Relaxed structures from a DFT study of these cases:
- N on O's site with added H near the interface of amorphous Al2O3 on bixbyite In2O3(001)
- N on O's site near the interface of amorphous Al2O3 on bixbyite In2O3(001)

They can include metastable forms and reference structures, such as a clean host or a free molecule. Learned potentials proposed many of the starting structures, and made any amorphous part.

A periodic cell (Al44HIn48NO137, charge +3, net moment 1 μB), relaxed in r2SCAN:
231
Lattice="10.1571 0 0 0 10.1571 0 0 0 26.5713" pbc="T T T"
O 6.573 3.999 0.13
O 1.991 4.548 0.22
O 3.877 9.419 0.324
In 0.091 4.977 0.926
In 2.671 7.711 0.86
In 0.216 9.776 1.022
In 7.902 2.667 1.097
In 5.28 5.371 1.129
In 7.578 7.712 1.079
In 5.284 0.541 1.206
In 2.726 2.79 1.157
O 9.325 1.196 2.079
O 1.175 6.383 2.115
O 6.303 9.071 2.098
O 4.213 4.008 2.27
O 3.982 6.756 2.277
O 8.81 4.121 2.444
O 9.055 8.609 2.442
O 1.713 9.1 2.388
O 3.676 1.304 2.537
O 6.753 6.29 2.46
O 6.512 1.71 2.612
O 1.458 3.554 2.689
In 7.816 0.081 3.241
In 2.649 5.217 3.235
In 9.996 2.652 3.588
In 0.473 7.71 3.587
In 5.495 7.734 3.56
In 4.934 2.626 3.726
In 2.658 0.09 3.907
In 7.829 5.224 3.944
O 8.696 1.263 4.811
O 1.31 1.636 4.806
O 6.467 3.684 4.776
O 9.12 6.777 4.793
O 4.01 8.661 4.752
O 6.799 9.186 4.824
O 1.739 6.261 4.868
O 3.693 4.109 4.995
O 9.226 4.004 5.24
O 6.34 6.476 5.158
O 1.252 9.04 5.189
O 4.071 1.282 5.291
In 0.014 0.396 6.061
In 2.625 2.685 6.111
In 7.799 2.69 6.146
In 5.286 4.974 6.082
In 7.754 7.763 6.15
In 5.251 9.923 6.143
In 0.149 5.548 6.193
In 2.679 7.669 6.156
H 2.39 0.293 6.846
O 6.395 1.356 7.158
O 1.269 3.954 7.241
O 4.091 6.271 7.244
O 9.143 9.085 7.17
O 1.785 0.887 7.335
O 6.704 4.168 7.506
O 8.707 6.332 7.54
O 3.603 9.121 7.527
O 9.165 1.7 7.628
O 1.317 6.769 7.642
O 6.38 8.732 7.598
N 3.64 3.164 8.166
In 7.736 0.121 8.402
In 2.624 5.27 8.533
In 5.818 2.711 8.739
In 4.855 7.785 8.736
In 9.919 7.764 8.748
In 0.372 2.789 8.81
In 2.59 0.048 9.121
In 7.715 5.311 9.096
O 3.671 2.207 9.195
O 8.998 3.694 9.88
O 6.383 6.86 9.864
O 1.286 8.725 9.912
O 8.706 9.231 9.939
O 6.646 1.235 9.973
O 1.578 4.191 10.04
O 3.601 6.492 9.984
O 1.288 1.39 10.232
O 6.331 4.08 10.296
O 9.155 6.459 10.331
O 4.074 9.335 10.317
In 7.753 2.75 11.346
In 5.226 5.649 11.318
In 7.729 7.796 11.333
In 0.096 10.016 11.319
In 2.573 2.769 11.384
In 0.057 4.954 11.387
In 2.664 7.87 11.371
In 5.223 0.487 11.488
O 4.084 4.065 12.124
O 9.18 1.406 12.341
O 6.304 9.107 12.288
O 1.207 6.49 12.369
O 6.789 6.36 12.628
O 1.683 9.281 12.639
O 3.609 1.364 12.697
O 6.415 1.833 12.659
O 8.71 4.145 12.682
O 4.019 6.909 12.701
O 9.105 8.784 12.658
O 1.301 3.706 12.783
In 2.691 5.327 13.426
In 7.71 0.133 13.483
In 4.914 2.798 13.873
In 0.401 7.772 13.876
In 9.956 2.776 13.987
In 5.495 7.752 14.005
In 7.853 5.346 14.225
In 2.513 0.133 14.313
O 3.793 4.276 14.801
O 8.902 7.022 14.904
O 6.966 8.986 14.912
O 4.145 9.126 14.948
O 1.051 1.502 15.103
O 6.702 3.608 15.082
O 8.667 1.176 15.184
O 5.785 1.287 15.156
O 6.057 6.148 15.289
O 2.134 6.363 15.252
O 9.341 4.218 15.385
O 1.071 9.027 15.404
Al 7.23 2.038 15.792
Al 8.005 8.123 15.98
Al 4.76 0.204 16.067
Al 10.134 0.229 16.127
O 3.322 1.226 16.244
Al 6.039 4.745 16.314
Al 3.098 4.954 16.316
O 1.617 3.94 16.446
Al 1.906 2.16 16.785
Al 0.055 4.797 16.801
Al 1.741 7.289 16.75
O 9.129 9.109 16.937
O 4.626 4.083 17.138
O 0.168 6.53 17.252
O 7.496 4.88 17.396
O 7.053 7.62 17.353
O 7.308 2.108 17.539
O 5.633 9.973 17.509
O 0.613 1.135 17.558
O 3.024 6.214 17.616
O 1.453 8.575 17.977
O 9.793 3.973 18.403
Al 7.494 6.316 18.414
Al 9.849 8.155 18.361
O 2.423 2.838 18.519
Al 8.027 3.471 18.466
Al 5.874 8.413 18.49
Al 4.152 3.235 18.617
Al 6.514 0.869 18.702
O 4.181 8.205 18.929
O 5.972 6.518 19.245
Al 0.734 0.735 19.305
Al 3.777 6.414 19.33
Al 2.586 8.774 19.304
O 4.992 1.819 19.364
O 8.799 6.982 19.435
Al 1.107 3.603 19.505
O 6.831 9.436 19.56
O 9.743 9.536 19.627
O 6.894 3.941 19.705
O 4.211 4.594 19.714
O 2.432 0.298 19.771
O 7.705 1.485 19.988
O 2.18 7.265 20.107
O 0.285 2.195 20.232
Al 5.908 5.3 20.612
O 1.836 4.734 20.654
Al 8.219 9.886 20.654
Al 3.944 1.018 20.773
Al 6.514 2.581 20.917
O 4.379 6.358 21.196
Al 8.511 6.839 21.247
Al 1.551 6.33 21.449
O 3.105 2.439 21.534
Al 3.64 4.23 21.516
O 5.57 1.218 21.719
Al 9.347 2.304 21.678
O 7.263 5.732 21.697
O 5.454 3.938 21.786
O 7.859 8.422 21.785
O 3.74 9.489 21.758
O 9.149 0.561 22.033
O 10.005 6.176 21.959
O 7.81 3.003 22.074
Al 4.008 7.735 22.215
O 0.25 3.402 22.616
O 2.366 7.303 22.745
Al 1.934 2.807 22.948
O 1.479 0.942 22.95
Al 6.919 4.235 23.069
O 2.848 4.463 23.112
Al 2.929 10.143 23.18
Al 6.929 8.315 23.335
Al 10.155 0.045 23.388
Al 9.955 4.989 23.373
Al 5.719 1.181 23.468
O 5.213 7.76 23.522
O 0.118 8.534 23.915
O 6.887 10.024 23.984
O 4.095 0.911 24.112
O 8.423 4.691 24.123
O 6.175 2.721 24.152
O 6.096 5.379 24.152
O 7.946 7.375 24.402
O 0.886 5.84 24.513
Al 1.752 7.634 24.46
O 2.515 9.283 24.61
O 1.743 2.998 24.727
O 9.494 1.005 24.786
Al 4.865 6.398 24.884
Al 2.446 4.783 25.035
Al 7.49 5.792 25.219
O 3.152 6.775 25.345
Al 7.92 0.33 25.367
Al 9.45 7.759 25.354
Al 0.478 2.164 25.594
Al 5.348 3.229 25.611
O 4.236 4.613 25.616
Al 3.223 0.414 25.723
O 6.062 6.755 26.27
O 0.879 8.03 26.296
O 8.612 9.12 26.294
O 4.249 1.962 26.431
O 6.949 1.156 26.517
O 8.805 6.319 26.491
O 1.596 1.077 26.561
O 9.617 3.176 26.553

A periodic cell (Al44HIn48NO137, charge +3, net moment 1 μB), relaxed in r2SCAN:
231
Lattice="10.1571 0 0 0 10.1571 0 0 0 26.5713" pbc="T T T"
O 6.558 3.977 0.144
O 1.988 4.55 0.216
O 3.872 9.404 0.321
In 0.083 4.955 0.931
In 2.66 7.7 0.862
In 0.212 9.763 1.014
In 7.893 2.647 1.101
In 2.717 2.78 1.142
In 5.261 5.354 1.126
In 7.57 7.692 1.072
In 5.275 0.529 1.209
O 9.316 1.176 2.066
O 1.15 6.371 2.121
O 6.297 9.055 2.09
O 4.191 4 2.282
O 3.965 6.739 2.274
O 9.041 8.585 2.437
O 1.702 9.09 2.387
O 3.654 1.285 2.523
O 8.796 4.094 2.452
O 6.735 6.277 2.462
O 6.503 1.69 2.631
O 1.425 3.546 2.651
In 7.815 0.053 3.236
In 2.615 5.196 3.234
In 5.474 7.734 3.548
In 10.006 2.615 3.583
In 0.456 7.707 3.588
In 4.892 2.595 3.724
In 2.634 0.088 3.918
In 7.811 5.207 3.935
O 3.988 8.65 4.739
O 8.754 1.183 4.8
O 1.323 1.632 4.806
O 6.417 3.677 4.78
O 9.1 6.761 4.807
O 6.768 9.19 4.827
O 1.734 6.268 4.865
O 3.607 4.033 5.004
O 9.187 3.979 5.237
O 6.318 6.475 5.161
O 1.216 9.037 5.18
O 4.066 1.269 5.279
In 7.779 2.578 6.036
In 5.158 4.999 5.981
In 0.098 0.416 6.15
In 7.741 7.787 6.139
In 2.61 2.579 6.224
In 0.149 5.526 6.174
In 2.634 7.715 6.152
In 5.204 9.917 6.153
O 6.351 1.404 7.138
H 7.498 5.005 7.101
O 1.304 4.037 7.245
O 9.134 9.077 7.18
O 4.041 6.238 7.253
O 6.794 4.355 7.389
O 1.539 1.187 7.548
O 8.617 6.244 7.531
O 3.594 9.097 7.515
O 9.018 1.746 7.633
O 1.247 6.825 7.623
O 6.371 8.752 7.599
N 3.85 2.937 8.197
In 7.724 0.141 8.397
In 2.53 5.344 8.519
In 5.9 2.763 8.729
In 4.844 7.806 8.746
In 0.436 2.688 8.753
In 9.906 7.812 8.762
In 2.531 0.078 9
O 3.677 2.05 9.253
In 7.809 5.368 9.293
O 9.087 3.689 9.886
O 6.391 6.894 9.889
O 1.287 8.744 9.902
O 6.685 1.268 9.963
O 1.655 4.16 10.016
O 3.599 6.493 9.969
O 8.694 9.249 9.951
O 6.395 4.106 10.273
O 4.044 9.362 10.273
O 1.273 1.378 10.352
O 9.227 6.51 10.378
In 7.812 2.733 11.346
In 5.222 5.662 11.316
In 0.113 10.026 11.346
In 5.211 0.51 11.436
In 2.584 2.731 11.398
In 0.133 4.926 11.381
In 7.728 7.846 11.367
In 2.68 7.908 11.35
O 4.109 4.056 12.103
O 6.284 9.14 12.29
O 9.178 1.408 12.388
O 1.24 6.489 12.352
O 6.413 1.853 12.624
O 6.804 6.363 12.614
O 3.631 1.355 12.725
O 8.743 4.161 12.666
O 4.033 6.925 12.684
O 9.11 8.806 12.681
O 1.691 9.261 12.664
O 1.333 3.704 12.797
In 2.717 5.334 13.414
In 7.686 0.16 13.5
In 4.932 2.796 13.866
In 0.421 7.764 13.869
In 9.977 2.774 13.996
In 5.499 7.755 14.005
In 7.871 5.344 14.212
In 2.534 0.125 14.319
O 3.823 4.291 14.792
O 8.92 7.016 14.896
O 6.977 8.973 14.906
O 4.157 9.117 14.968
O 5.821 1.274 15.138
O 1.067 1.483 15.104
O 6.717 3.605 15.078
O 8.684 1.172 15.203
O 2.139 6.36 15.238
O 6.078 6.147 15.275
O 9.351 4.215 15.386
O 1.1 8.998 15.426
Al 7.251 2.042 15.799
Al 8.017 8.113 15.975
Al 4.783 0.209 16.063
Al 10.15 0.217 16.131
O 3.35 1.24 16.238
Al 6.046 4.746 16.303
Al 3.108 4.962 16.305
O 1.633 3.937 16.436
Al 1.746 7.317 16.724
Al 1.922 2.157 16.784
Al 0.073 4.801 16.796
O 9.139 9.1 16.935
O 4.635 4.086 17.133
O 0.183 6.534 17.245
O 7.057 7.62 17.347
O 7.501 4.882 17.391
O 7.316 2.113 17.545
O 5.648 9.98 17.507
O 0.629 1.13 17.556
O 3.038 6.229 17.598
O 1.459 8.579 17.984
O 9.805 3.975 18.397
Al 7.494 6.316 18.41
Al 9.86 8.147 18.36
O 2.433 2.837 18.515
Al 8.036 3.481 18.462
Al 5.881 8.418 18.483
Al 4.162 3.236 18.611
Al 6.525 0.87 18.706
O 4.19 8.211 18.928
O 5.971 6.515 19.239
Al 0.74 0.727 19.303
Al 3.79 6.416 19.317
Al 2.594 8.772 19.306
O 5.001 1.822 19.366
O 8.802 6.976 19.431
Al 1.114 3.597 19.502
O 6.838 9.434 19.559
O 9.748 9.529 19.626
O 6.904 3.941 19.705
O 4.215 4.594 19.708
O 2.439 0.297 19.772
O 7.712 1.48 19.995
O 2.189 7.258 20.101
O 0.288 2.189 20.226
Al 5.91 5.298 20.61
O 1.841 4.727 20.653
Al 8.225 9.88 20.654
Al 3.947 1.016 20.772
Al 6.515 2.578 20.914
O 4.385 6.355 21.193
Al 8.513 6.834 21.242
Al 1.553 6.325 21.44
O 3.106 2.435 21.534
Al 3.64 4.226 21.513
O 5.571 1.213 21.718
Al 9.346 2.297 21.67
O 7.263 5.73 21.696
O 5.455 3.933 21.782
O 7.862 8.416 21.783
O 3.742 9.483 21.757
O 9.153 0.555 22.031
O 10.007 6.17 21.951
O 7.809 2.997 22.074
Al 4.01 7.729 22.212
O 0.249 3.397 22.609
O 2.366 7.296 22.738
Al 1.933 2.802 22.947
O 1.479 0.938 22.953
Al 6.918 4.226 23.068
O 2.851 4.456 23.113
Al 2.928 10.137 23.176
Al 6.929 8.306 23.331
Al 10.154 0.039 23.388
Al 9.954 4.982 23.365
Al 5.719 1.172 23.466
O 5.214 7.751 23.521
O 0.117 8.527 23.913
O 6.885 10.014 23.982
O 4.094 0.903 24.111
O 8.423 4.684 24.119
O 6.175 2.712 24.152
O 6.094 5.368 24.153
O 7.945 7.367 24.399
O 0.88 5.838 24.506
Al 1.75 7.625 24.452
O 2.516 9.271 24.604
O 1.734 2.997 24.726
O 9.488 0.995 24.786
Al 4.863 6.389 24.881
Al 2.443 4.782 25.032
Al 7.491 5.785 25.212
O 3.149 6.762 25.336
Al 7.915 0.316 25.367
Al 9.451 7.745 25.351
Al 0.471 2.156 25.589
Al 5.344 3.216 25.611
O 4.234 4.602 25.62
Al 3.22 0.4 25.72
O 6.059 6.74 26.269
O 0.877 8.019 26.293
O 8.609 9.105 26.292
O 4.244 1.949 26.429
O 6.941 1.137 26.521
O 8.801 6.305 26.489
O 1.591 1.067 26.552
O 9.607 3.162 26.551

A periodic cell (Al44HIn48NO137, charge +4, net moment 2 μB), relaxed in r2SCAN:
231
Lattice="10.1571 0 0 0 10.1571 0 0 0 26.5713" pbc="T T T"
O 6.505 3.954 0.193
O 1.984 4.56 0.287
O 3.887 9.435 0.258
In 2.674 7.753 0.735
In 0.008 5.007 0.812
In 7.53 7.714 1.038
In 0.169 9.775 0.957
In 5.309 0.524 1.123
In 7.912 2.653 1.061
In 5.221 5.354 1.109
In 2.691 2.755 1.177
O 9.326 1.193 2.052
O 0.996 6.387 2.069
O 6.278 9.071 2.079
O 3.915 6.777 2.172
O 1.682 9.04 2.278
O 8.793 4.111 2.426
O 6.702 6.282 2.433
O 9.014 8.618 2.388
O 3.703 1.266 2.465
O 4.175 4.062 2.452
O 6.566 1.689 2.559
O 1.509 3.474 2.798
In 2.501 5.302 3.032
In 7.825 0.064 3.232
In 0.406 7.731 3.536
In 5.477 7.72 3.521
In 5.025 2.549 3.619
In 9.96 2.639 3.584
In 2.677 10.11 3.742
In 7.759 5.198 3.913
O 1.271 1.399 4.65
O 9.078 6.781 4.724
O 4.001 8.648 4.693
O 8.674 1.269 4.814
O 6.799 9.168 4.801
O 6.267 3.733 4.855
O 1.828 6.165 4.858
O 4.218 1.237 5.111
O 6.333 6.488 5.139
O 1.218 8.949 5.142
O 9.138 4.007 5.236
In 10.151 0.337 6.077
In 2.604 1.968 6.085
In 0.079 5.61 6.091
In 2.692 7.707 6.137
In 7.758 7.772 6.144
In 5.282 9.885 6.147
In 7.713 2.669 6.161
In 5.392 5.115 6.311
O 3.577 3.819 6.425
O 1.393 3.779 6.785
N 2.541 4.399 7.062
O 6.297 1.359 7.181
O 9.131 9.075 7.182
O 4.156 6.47 7.347
O 8.691 6.313 7.51
O 3.629 9.207 7.48
O 1.508 1.108 7.584
O 9.037 1.724 7.617
O 6.714 4.129 7.598
O 1.232 6.815 7.567
O 6.434 8.749 7.603
In 7.73 0.143 8.435
In 0.379 2.564 8.849
In 5.779 2.673 8.826
In 2.532 5.721 8.772
In 9.887 7.796 8.773
In 4.949 7.91 8.825
H 3.173 2.874 9.05
In 2.584 0.046 9.06
In 7.776 5.28 9.136
O 3.781 2.162 9.317
O 1.694 4.098 9.829
O 9.103 3.653 9.905
O 6.452 6.86 9.89
O 1.349 8.669 9.907
O 6.7 1.223 10.017
O 8.741 9.239 9.961
O 3.728 6.595 10.123
O 6.397 4.075 10.34
O 9.215 6.431 10.321
O 4.1 9.385 10.311
O 1.336 1.335 10.368
In 7.806 2.734 11.382
In 0.12 4.911 11.366
In 5.314 5.64 11.39
In 7.779 7.785 11.37
In 0.137 9.984 11.37
In 5.259 0.494 11.529
In 2.636 2.689 11.453
In 2.745 7.955 11.467
O 4.111 4.06 12.127
O 1.264 6.479 12.326
O 6.338 9.099 12.309
O 9.211 1.385 12.382
O 6.449 1.839 12.691
O 1.332 3.7 12.74
O 8.763 4.147 12.694
O 6.855 6.359 12.664
O 9.153 8.751 12.691
O 1.708 9.28 12.706
O 3.661 1.34 12.787
O 4.078 6.916 12.761
In 2.727 5.331 13.415
In 7.749 0.126 13.506
In 4.952 2.801 13.916
In 0.456 7.718 13.913
In 9.988 2.774 14
In 5.532 7.763 14.058
In 7.899 5.338 14.253
In 2.544 0.133 14.375
O 3.81 4.295 14.805
O 8.934 7.019 14.935
O 7.002 8.994 14.937
O 4.168 9.117 15.009
O 1.077 1.504 15.123
O 6.734 3.608 15.103
O 8.699 1.174 15.209
O 5.812 1.29 15.188
O 2.09 6.386 15.217
O 6.093 6.145 15.304
O 9.38 4.217 15.402
O 1.103 9.007 15.451
Al 7.264 2.036 15.812
Al 8.037 8.125 16.002
Al 4.782 0.218 16.099
Al 10.153 0.23 16.152
O 3.344 1.24 16.276
Al 6.065 4.749 16.329
Al 3.118 4.97 16.318
O 1.645 3.957 16.463
Al 1.75 7.348 16.723
Al 1.922 2.173 16.805
Al 0.086 4.819 16.816
O 9.149 9.115 16.964
O 4.641 4.096 17.141
O 0.199 6.551 17.273
O 7.521 4.891 17.407
O 7.065 7.631 17.364
O 5.654 9.989 17.532
O 0.625 1.151 17.573
O 7.337 2.119 17.558
O 3.057 6.262 17.577
O 1.47 8.602 17.994
O 9.817 3.99 18.416
Al 7.502 6.325 18.422
Al 9.875 8.154 18.378
O 2.439 2.844 18.535
Al 8.053 3.488 18.475
Al 5.892 8.431 18.498
Al 4.166 3.246 18.615
Al 6.539 0.882 18.712
O 4.202 8.224 18.951
O 5.974 6.524 19.249
Al 0.746 0.739 19.313
Al 3.802 6.43 19.308
Al 2.604 8.789 19.311
O 5.015 1.842 19.372
O 8.808 6.984 19.447
Al 1.12 3.604 19.515
O 6.85 9.449 19.569
O 9.763 9.536 19.647
O 6.912 3.955 19.713
O 4.213 4.609 19.706
O 2.448 0.314 19.78
O 7.724 1.497 20.005
O 2.193 7.267 20.096
O 0.295 2.2 20.243
Al 5.909 5.304 20.607
O 1.839 4.733 20.677
Al 8.234 9.892 20.652
Al 3.945 1.04 20.762
Al 6.513 2.588 20.91
O 4.377 6.349 21.203
Al 8.504 6.843 21.248
Al 1.535 6.338 21.422
O 3.107 2.456 21.541
Al 3.639 4.256 21.518
O 5.563 1.225 21.712
Al 9.338 2.309 21.67
O 7.251 5.745 21.711
O 5.452 3.942 21.781
O 7.857 8.43 21.775
O 3.738 9.489 21.753
O 9.147 0.569 22.035
O 9.998 6.176 21.961
O 7.802 3.006 22.084
Al 3.99 7.735 22.194
O 0.244 3.397 22.637
O 2.348 7.297 22.729
O 1.48 0.959 22.958
Al 1.941 2.821 22.951
Al 6.901 4.242 23.054
O 2.866 4.465 23.14
Al 2.925 10.148 23.162
Al 6.9 8.335 23.294
Al 0.004 0.048 23.367
Al 9.94 4.985 23.364
Al 5.703 1.199 23.453
O 5.19 7.765 23.512
O 0.1 8.529 23.876
O 6.863 10.035 23.955
O 4.08 0.923 24.103
O 8.4 4.711 24.116
O 6.157 2.732 24.155
O 6.056 5.366 24.153
O 7.914 7.399 24.364
Al 1.721 7.638 24.419
O 0.862 5.824 24.532
O 2.491 9.288 24.592
O 1.754 3.01 24.747
O 9.495 0.994 24.776
Al 4.847 6.424 24.859
Al 2.435 4.785 25.048
Al 7.46 5.834 25.165
Al 7.909 0.33 25.318
O 3.127 6.778 25.317
Al 9.421 7.771 25.307
Al 0.473 2.159 25.564
Al 5.322 3.24 25.604
Al 3.204 0.441 25.689
O 4.215 4.633 25.669
O 6.039 6.759 26.251
O 0.845 8.026 26.25
O 8.582 9.119 26.256
O 4.222 1.983 26.424
O 8.756 6.338 26.446
O 6.951 1.155 26.476
O 9.605 3.18 26.507
O 1.58 1.079 26.553

A periodic cell (Al44HIn48NO137, charge +3, net moment 1 μB), relaxed in r2SCAN:
231
Lattice="10.1571 0 0 0 10.1571 0 0 0 26.5713" pbc="T T T"
O 9.619 3.169 0.034
O 6.576 3.996 0.145
O 1.998 4.561 0.225
O 3.877 9.41 0.329
In 2.666 7.707 0.868
In 0.101 4.971 0.954
In 0.219 9.749 1.011
In 7.885 2.659 1.123
In 2.738 2.792 1.149
In 5.229 5.369 1.089
In 7.562 7.72 1.054
In 5.276 0.541 1.221
O 9.309 1.153 2.054
O 1.169 6.366 2.143
O 6.302 9.073 2.098
O 4.212 4.011 2.288
O 3.962 6.746 2.275
O 6.71 6.301 2.409
O 1.708 9.098 2.392
O 3.667 1.304 2.533
O 8.816 4.076 2.548
O 9.044 8.576 2.454
O 6.514 1.701 2.637
O 1.446 3.549 2.668
In 7.819 0.054 3.265
In 2.647 5.195 3.273
In 10.04 2.537 3.532
In 5.47 7.74 3.545
In 0.471 7.707 3.596
In 4.93 2.624 3.739
In 2.658 0.089 3.925
In 7.746 5.266 3.876
O 3.999 8.661 4.734
O 8.745 1.228 4.818
O 1.343 1.631 4.823
O 6.543 3.699 4.768
O 9.103 6.667 4.782
O 6.793 9.163 4.83
O 1.758 6.287 4.88
O 3.714 4.057 5.03
O 6.322 6.468 5.134
O 1.23 9.026 5.189
O 4.111 1.268 5.261
O 9.454 3.815 5.435
H 10.125 3.38 6.001
In 7.712 2.577 6.142
In 5.283 4.969 6.107
In 0.106 0.408 6.167
In 2.683 2.577 6.219
In 0.199 5.667 6.249
In 2.69 7.711 6.177
In 7.75 7.753 6.156
In 5.224 9.891 6.158
O 6.313 1.32 7.175
O 1.264 4.006 7.201
O 4.094 6.282 7.242
O 9.152 9.07 7.17
O 1.581 1.2 7.55
O 6.709 4.142 7.494
O 8.715 6.335 7.537
O 3.626 9.119 7.519
O 9.037 1.715 7.63
O 6.393 8.707 7.596
O 1.345 6.824 7.679
N 3.671 3.207 8.203
In 7.725 0.103 8.411
In 2.631 5.271 8.544
In 0.443 2.68 8.78
In 5.839 2.702 8.766
In 4.861 7.793 8.759
In 9.921 7.783 8.784
In 2.56 0.08 9.004
In 7.754 5.276 9.098
O 3.701 2.25 9.226
O 9.055 3.647 9.859
O 6.405 6.844 9.855
O 1.3 8.746 9.902
O 6.66 1.216 9.98
O 1.604 4.162 10.025
O 3.619 6.492 9.988
O 8.713 9.23 9.952
O 1.333 1.366 10.342
O 6.375 4.073 10.302
O 9.169 6.439 10.325
O 4.052 9.372 10.276
In 7.795 2.73 11.342
In 5.248 5.644 11.314
In 7.745 7.785 11.336
In 0.132 10.015 11.341
In 2.596 2.752 11.399
In 0.092 4.924 11.363
In 2.683 7.891 11.351
In 5.219 0.476 11.485
O 4.112 4.058 12.122
O 1.229 6.481 12.339
O 6.31 9.098 12.282
O 9.195 1.394 12.366
O 6.431 1.826 12.648
O 6.808 6.351 12.627
O 3.636 1.355 12.735
O 8.74 4.138 12.675
O 4.038 6.918 12.689
O 9.123 8.774 12.66
O 1.701 9.253 12.668
O 1.33 3.704 12.797
In 2.714 5.33 13.409
In 7.721 0.13 13.479
In 4.938 2.798 13.87
In 0.428 7.751 13.867
In 9.981 2.769 13.989
In 5.511 7.748 14.001
In 7.879 5.338 14.218
In 2.539 0.12 14.321
O 3.83 4.3 14.796
O 8.924 7.016 14.903
O 6.982 8.982 14.907
O 4.165 9.114 14.97
O 1.07 1.478 15.106
O 6.724 3.604 15.081
O 8.687 1.166 15.194
O 5.807 1.286 15.159
O 2.127 6.357 15.234
O 6.09 6.152 15.285
O 9.361 4.211 15.39
O 1.106 8.986 15.433
Al 7.254 2.034 15.795
Al 8.018 8.115 15.974
Al 4.781 0.207 16.071
Al 10.153 0.216 16.131
O 3.343 1.226 16.256
Al 6.046 4.744 16.3
Al 3.109 4.968 16.304
O 1.64 3.938 16.445
Al 1.744 7.333 16.712
Al 1.922 2.156 16.787
Al 0.081 4.805 16.796
O 9.141 9.101 16.937
O 4.637 4.089 17.138
O 0.188 6.538 17.252
O 7.502 4.883 17.392
O 7.061 7.626 17.352
O 7.328 2.11 17.545
O 5.651 9.982 17.515
O 0.626 1.133 17.559
O 3.044 6.241 17.592
O 1.461 8.585 17.986
O 9.81 3.981 18.401
Al 7.495 6.318 18.407
Al 9.863 8.147 18.359
O 2.436 2.834 18.524
Al 8.041 3.485 18.457
Al 5.886 8.423 18.486
Al 4.164 3.236 18.611
Al 6.534 0.872 18.707
O 4.197 8.215 18.938
O 5.973 6.514 19.242
Al 0.744 0.728 19.303
Al 3.797 6.418 19.311
Al 2.598 8.775 19.303
O 5.009 1.827 19.374
O 8.802 6.976 19.433
Al 1.117 3.598 19.505
O 6.844 9.435 19.565
O 9.752 9.529 19.632
O 6.91 3.94 19.707
O 4.217 4.595 19.711
O 2.443 0.298 19.778
O 7.718 1.478 20.003
O 2.195 7.26 20.1
O 0.293 2.19 20.23
Al 5.913 5.296 20.608
O 1.844 4.727 20.663
Al 8.231 9.882 20.657
Al 3.949 1.021 20.774
Al 6.517 2.577 20.914
O 4.387 6.352 21.197
Al 8.514 6.834 21.241
Al 1.554 6.33 21.435
O 3.108 2.438 21.545
Al 3.642 4.231 21.517
O 5.574 1.214 21.724
Al 9.348 2.3 21.668
O 7.265 5.731 21.701
O 5.458 3.934 21.785
O 7.87 8.417 21.788
O 3.744 9.489 21.764
O 9.158 0.559 22.041
O 10.009 6.175 21.954
O 7.812 2.999 22.076
Al 4.012 7.733 22.204
O 0.252 3.401 22.611
O 2.369 7.299 22.736
O 1.484 0.945 22.973
Al 1.934 2.808 22.957
Al 6.923 4.231 23.064
O 2.86 4.457 23.127
Al 2.934 10.142 23.183
Al 6.94 8.308 23.334
Al -0.001 0.051 23.4
Al 9.956 4.986 23.366
Al 5.723 1.173 23.47
O 5.22 7.755 23.515
O 0.123 8.538 23.924
O 6.89 10.015 23.991
O 4.1 0.906 24.121
O 8.428 4.681 24.126
O 6.185 2.711 24.157
O 6.095 5.363 24.158
O 7.952 7.361 24.404
Al 1.756 7.628 24.447
O 0.876 5.851 24.512
O 2.525 9.27 24.611
O 1.723 3.014 24.738
O 9.49 1.011 24.802
Al 4.873 6.41 24.864
Al 2.449 4.792 25.036
Al 7.493 5.778 25.222
O 3.155 6.757 25.328
Al 7.918 0.327 25.375
Al 9.46 7.736 25.35
Al 0.471 2.169 25.612
Al 5.36 3.219 25.614
O 4.244 4.602 25.64
Al 3.226 0.403 25.726
O 6.057 6.76 26.255
O 0.882 8.015 26.305
O 8.617 9.107 26.289
O 4.256 1.956 26.434
O 6.949 1.146 26.532
O 8.803 6.304 26.503
O 1.597 1.073 26.561
